Relaxed structures: P63/mmc Ti2AlN(0001) on F-43m AlP(111)A

7 cells of Ti2AlN(0001) on 4 of AlP(111)A, with [1-540] along [10-1]; the film is strained by −1.8% and −1.8% in the plane and +1.2% along its normal. The learned potential PET-MAD placed the film on the substrate, for up to three pairs of terminations. DFT then relaxed up to 6 Å on each side of the interface, with the rest of the substrate held and the rest of the film rigid, and the same atoms of each slab alone.

The interface (42 Al, 14 N, 28 P and 28 Ti atoms), relaxed in r2SCAN+rVV10:
112
Lattice="7.7267 0 0 3.8633 6.6915 0 0 0 48" pbc="T T F"
Al 1.931 1.122 7.332
P 9.656 5.578 8.061
P 3.769 2.178 8.231
P 7.817 2.179 8.226
P 5.795 5.691 8.227
Al 5.792 3.353 8.75
Al 9.657 3.514 9.106
Al 7.87 6.611 9.107
Al 11.445 6.611 9.104
P 5.795 3.346 11.219
P 9.659 3.352 11.445
P 7.732 6.688 11.445
P 11.585 6.688 11.444
Al 1.932 1.115 12.169
Al 5.795 1.115 12.169
Al 3.863 4.461 12.169
Al 7.727 4.461 12.169
P 1.932 1.115 14.534
P 5.795 1.115 14.534
P 3.863 4.461 14.534
P 7.727 4.461 14.534
Al 3.863 2.231 15.323
Al 7.727 2.231 15.323
Al 5.795 5.576 15.323
Al 9.658 5.576 15.323
P 3.863 2.231 17.689
P 7.727 2.231 17.689
P 5.795 5.576 17.689
P 9.658 5.576 17.689
Al 0 0 18.477
Al 3.863 0 18.477
Al 1.932 3.346 18.477
Al 5.795 3.346 18.477
P 0 0 20.843
P 3.863 0 20.843
P 1.932 3.346 20.843
P 5.795 3.346 20.843
Al 1.932 1.115 21.632
Al 5.795 1.115 21.632
Al 3.863 4.461 21.632
Al 7.727 4.461 21.632
P 1.942 1.145 23.978
P 5.794 1.115 23.992
P 3.87 4.463 23.988
P 7.729 4.481 24.082
Al 3.875 2.238 24.81
Al 7.726 2.211 24.788
Al 5.765 5.628 24.795
Al 9.701 5.595 24.833
P 7.727 1.926 27.145
Al 9.538 3.451 27.074
P 5.337 5.806 27.123
Al 6.005 3.517 27.169
P 9.951 5.789 27.216
Al 7.603 6.459 27.162
P 3.893 2.235 27.27
Ti 7.657 0.149 29.111
Ti 2.714 1.153 29.316
Ti 3.251 3.976 29.29
Ti 5.428 2.082 29.37
Ti 8.167 3.033 29.354
Ti 6.046 4.982 29.368
Ti 8.782 5.868 29.413
N 4.34 0.801 30.536
N 7.103 1.744 30.495
N 2.144 2.727 30.524
N 4.906 3.674 30.521
N 10.448 5.578 30.509
N 5.449 6.564 30.479
N 7.665 4.624 30.576
Ti 6.026 0.482 31.687
Ti 1.029 1.435 31.665
Ti 3.795 2.404 31.716
Ti 6.556 3.347 31.71
Ti 9.333 4.306 31.706
Ti 4.353 5.281 31.665
Ti 7.098 6.235 31.71
Al 7.665 0.17 33.95
Al 2.698 1.126 33.95
Al 5.457 2.082 33.95
Al 8.217 3.038 33.95
Al 3.25 3.994 33.95
Al 6.009 4.95 33.95
Al 8.769 5.906 33.95
Ti 6.009 0.486 36.171
Ti 1.042 1.442 36.171
Ti 3.802 2.398 36.171
Ti 6.561 3.354 36.171
Ti 9.321 4.31 36.171
Ti 4.354 5.266 36.171
Ti 7.113 6.222 36.171
N 4.354 0.804 37.355
N 7.114 1.76 37.355
N 2.146 2.716 37.355
N 4.906 3.672 37.355
N 7.665 4.628 37.355
N 10.425 5.584 37.355
N 5.458 6.54 37.355
Ti 7.667 0.165 38.54
Ti 2.7 1.121 38.54
Ti 5.459 2.077 38.54
Ti 8.219 3.033 38.54
Ti 3.252 3.989 38.54
Ti 6.011 4.944 38.54
Ti 8.771 5.9 38.54
Al 6.014 0.48 40.78
Al 1.047 1.436 40.78
Al 3.807 2.392 40.78
Al 6.566 3.348 40.78
Al 9.326 4.304 40.78
Al 4.358 5.26 40.78
Al 7.118 6.215 40.78

The strained slab of P63/mmc Ti2AlN(0001) alone (14 Al, 14 N and 28 Ti atoms), relaxed in r2SCAN+rVV10:
56
Lattice="7.7267 0 0 3.8633 6.6915 0 0 0 25.6" pbc="T T F"
Ti 7.66 0.208 7.088
Ti 2.693 1.164 7.088
Ti 5.453 2.12 7.088
Ti 8.212 3.076 7.088
Ti 3.245 4.032 7.088
Ti 6.004 4.987 7.088
Ti 8.764 5.943 7.088
N 4.349 0.845 8.244
N 7.108 1.801 8.244
N 2.141 2.757 8.244
N 4.901 3.713 8.244
N 7.66 4.669 8.244
N 10.42 5.625 8.244
N 5.453 6.581 8.244
Ti 6.005 0.526 9.424
Ti 1.037 1.482 9.424
Ti 3.797 2.438 9.424
Ti 6.557 3.394 9.424
Ti 9.316 4.35 9.424
Ti 4.349 5.306 9.424
Ti 7.108 6.262 9.424
Al 7.661 0.211 11.682
Al 2.694 1.167 11.682
Al 5.453 2.123 11.682
Al 8.213 3.079 11.682
Al 3.246 4.034 11.682
Al 6.005 4.99 11.682
Al 8.765 5.946 11.682
Ti 6.005 0.526 13.904
Ti 1.038 1.482 13.904
Ti 3.798 2.438 13.904
Ti 6.557 3.394 13.904
Ti 9.317 4.35 13.904
Ti 4.35 5.306 13.904
Ti 7.109 6.262 13.904
N 4.35 0.845 15.088
N 7.11 1.801 15.088
N 2.142 2.757 15.088
N 4.902 3.713 15.088
N 7.661 4.668 15.088
N 10.421 5.624 15.088
N 5.454 6.58 15.088
Ti 7.663 0.205 16.272
Ti 2.696 1.161 16.272
Ti 5.455 2.117 16.272
Ti 8.215 3.073 16.272
Ti 3.248 4.029 16.272
Ti 6.007 4.985 16.272
Ti 8.767 5.941 16.272
Al 6.01 0.52 18.512
Al 1.043 1.476 18.512
Al 3.803 2.432 18.512
Al 6.562 3.388 18.512
Al 9.322 4.344 18.512
Al 4.354 5.3 18.512
Al 7.114 6.256 18.512

The interface (42 Al, 14 N, 28 P and 28 Ti atoms), relaxed in r2SCAN+rVV10:
112
Lattice="7.7267 0 0 3.8633 6.6915 0 0 0 48" pbc="T T F"
P 3.901 2.259 7.014
P 7.685 2.257 7.013
P 5.793 5.533 7.012
Al 0.399 0.234 8.006
Al 3.464 0.234 8.006
Al 1.93 2.893 8.006
Al 5.794 3.351 7.973
P 9.658 3.374 10.324
P 7.748 6.683 10.326
P 11.57 6.683 10.323
P 5.795 3.35 10.351
Al 1.931 1.119 11.119
Al 5.796 1.139 11.112
Al 3.88 4.456 11.113
Al 7.71 4.455 11.112
P 1.932 1.115 13.485
P 5.795 1.115 13.485
P 3.863 4.461 13.485
P 7.727 4.461 13.485
Al 3.863 2.231 14.274
Al 7.727 2.231 14.274
Al 5.795 5.576 14.274
Al 9.658 5.576 14.274
P 3.863 2.231 16.64
P 7.727 2.231 16.64
P 5.795 5.576 16.64
P 9.658 5.576 16.64
Al 0 0 17.428
Al 3.863 0 17.428
Al 1.932 3.346 17.428
Al 5.795 3.346 17.428
P 0 0 19.794
P 3.863 0 19.794
P 1.932 3.346 19.794
P 5.795 3.346 19.794
Al 1.932 1.115 20.583
Al 5.795 1.115 20.583
Al 3.863 4.461 20.583
Al 7.727 4.461 20.583
P 5.77 1.106 22.941
P 7.748 4.442 22.941
P 3.87 4.487 22.941
P 1.932 1.115 22.964
Al 7.695 2.213 23.724
Al 3.865 2.266 23.724
Al 5.827 5.556 23.724
Al 9.659 5.576 23.739
P 7.654 2.201 26.077
P 3.879 2.308 26.078
P 5.858 5.524 26.078
P 9.66 5.575 26.132
Al 3.903 0.045 26.972
Al 5.798 3.345 27.014
Al 9.601 3.354 26.971
Al 3.886 6.634 26.972
P 1.931 1.115 28.096
Ti 9.66 5.579 29.485
Ti 6.348 1.769 29.61
Ti 4.154 3.66 29.61
Ti 6.887 4.613 29.61
Ti 3.587 0.763 29.746
Ti 9.137 2.724 29.747
Ti 4.665 6.55 29.747
N 5.288 0.473 30.804
N 5.797 3.346 30.815
N 8.539 4.343 30.802
N 3.562 5.223 30.804
N 7.996 1.44 30.859
N 3.046 2.394 30.857
N 6.347 6.205 30.859
Ti 6.886 0.146 31.994
Ti 1.933 1.116 32.049
Ti 4.71 2.075 32.013
Ti 7.439 3.041 32.014
Ti 2.48 4.002 31.993
Ti 5.239 4.921 32.014
Ti 8.023 5.891 31.993
Al 3.589 0.798 34.265
Al 6.349 1.754 34.265
Al 9.109 2.71 34.265
Al 4.141 3.666 34.265
Al 6.901 4.622 34.265
Al 9.66 5.578 34.265
Al 4.693 6.534 34.265
Ti 6.901 0.158 36.487
Ti 1.934 1.114 36.487
Ti 4.693 2.07 36.487
Ti 7.453 3.026 36.487
Ti 2.486 3.982 36.487
Ti 5.245 4.938 36.487
Ti 8.005 5.894 36.487
N 5.246 0.476 37.671
N 8.005 1.432 37.671
N 3.038 2.388 37.671
N 5.798 3.344 37.671
N 8.557 4.3 37.671
N 3.59 5.256 37.671
N 6.349 6.212 37.671
Ti 3.591 0.793 38.855
Ti 6.351 1.749 38.855
Ti 9.111 2.704 38.855
Ti 4.143 3.66 38.855
Ti 6.903 4.616 38.855
Ti 9.663 5.572 38.855
Ti 4.695 6.528 38.855
Al 6.906 0.152 41.095
Al 1.939 1.108 41.095
Al 4.698 2.064 41.095
Al 7.458 3.02 41.095
Al 2.491 3.976 41.095
Al 5.25 4.932 41.095
Al 8.01 5.888 41.095
